Relaxed surfaces of V2O5 (P21/m)

Miller indices refer to the conventional cell with roughly a = 6.3 Å, b = 3.6 Å, c = 7.2 Å, beta = 90.1°. A slab's termination, or an adsorbate's site, needn't be the most stable one. Unless it was free, the lattice is the bulk crystal's, which may come from another functional.

A (001) slab (20 O and 8 V atoms), relaxed in r2SCAN+D4:
28
Lattice="3.5325 0 0 0 6.2729 0 0 0 28.6896" pbc="T T F"
O 0.883 4.278 7.273
O 0.883 0.266 8.644
V 0.883 4.681 8.776
O 2.649 4.661 9.39
O 0.883 2.775 9.508
V 0.883 1.244 10.059
O 2.649 0.94 10.538
O 0.883 5.374 11.004
V 2.649 5.063 11.482
O 2.649 3.532 12.025
O 0.883 1.65 12.152
V 2.649 1.626 12.761
O 2.649 6.05 12.895
O 2.649 2.016 14.271
O 0.883 4.257 14.419
O 0.883 0.223 15.794
V 0.883 4.647 15.929
O 2.649 4.623 16.538
O 0.883 2.741 16.664
V 0.883 1.21 17.208
O 2.649 0.899 17.685
O 0.883 5.333 18.151
V 2.649 5.028 18.631
O 2.649 3.498 19.181
O 0.883 1.612 19.3
V 2.649 1.592 19.914
O 2.649 6.007 20.045
O 2.649 1.995 21.416
